Relaxed point defects in MnFe7 (I4/mmm)

Each is one defect in a periodic cell, named by the atoms that it adds and removes. Nearby atoms may have rearranged, and its site needn't be the most stable one. Unless it was free, the lattice is the bulk crystal's, which may come from another functional.

One interstitial F atom (FFe63Mn9, net moment 202.4 μB), relaxed in r2SCAN with the lattice free:
73
Lattice="-6.1512 -6.1562 5.8783 -6.1512 6.1562 5.8784 -6.1512 6.1562 -5.8783" pbc="T T T"
Fe -8.258 4.109 -2.865
Fe -10.24 8.193 -1.566
Fe -8.215 2.043 -1.498
Fe -4.084 2.043 -1.498
Fe -10.278 4.109 -1.522
Fe -6.15 4.109 -1.468
Fe -8.215 6.176 -1.498
Fe -6.15 2.028 -0.004
Fe -10.262 2.056 -0.004
Mn -8.243 4.109 -0.004
Fe -10.262 6.163 -0.004
Fe -6.15 -0.022 1.496
Fe -8.215 2.043 1.491
Fe -4.084 2.043 1.491
Fe -12.301 2.08 1.526
Fe -10.278 4.109 1.515
Fe -6.15 4.109 1.461
Fe -12.301 6.139 1.526
Fe -8.215 6.176 1.491
Fe -10.24 0.026 1.559
Fe -2.059 0.026 1.559
Fe -10.24 8.193 1.559
Fe -12.301 10.266 1.919
Fe -8.198 -0.001 2.913
Fe -4.101 -0.001 2.913
Fe -6.15 1.997 2.896
Fe -12.301 4.109 2.919
Fe -8.258 4.109 2.858
Fe -10.192 -2.047 3.013
Fe -6.15 -2.047 2.952
Fe -12.301 0.065 2.975
Fe -14.349 2.063 2.958
Fe -10.252 2.063 2.958
Fe -14.349 6.155 2.958
Fe -10.252 6.155 2.958
Fe -12.301 8.153 2.975
Fe -6.15 4.109 3.952
Fe -6.15 -4.076 4.345
Fe -6.15 -0.017 4.345
Fe -8.21 2.036 4.313
Fe -14.33 4.109 4.344
Fe -10.271 4.109 4.344
Fe -16.391 6.182 4.313
Fe -8.21 6.182 4.313
Fe -8.172 -2.047 4.357
Fe -10.235 0.02 4.38
Fe -12.301 2.085 4.375
Fe -12.301 6.134 4.375
Mn -6.15 -6.077 5.875
Fe -8.188 -4.1 5.875
Mn -10.208 -2.047 5.875
Mn -6.15 -2.047 5.875
Fe -12.301 0.035 5.875
Fe -8.188 0.006 5.875
Mn -6.15 1.983 5.875
Mn -14.375 2.078 5.875
Mn -10.227 2.078 5.875
Fe -16.272 4.109 5.875
Fe -12.301 4.109 5.875
Fe -8.329 4.109 5.875
F -6.15 4.109 5.875
Mn -14.375 6.141 5.875
Mn -10.227 6.141 5.875
Fe -8.172 -2.047 7.393
Fe -10.235 0.02 7.369
Fe -8.21 2.036 7.437
Fe -12.301 2.085 7.374
Fe -14.33 4.109 7.405
Fe -10.271 4.109 7.405
Fe -10.192 -2.047 8.736
Fe -12.301 0.065 8.775
Fe -14.349 2.063 8.791
Fe -10.252 2.063 8.791
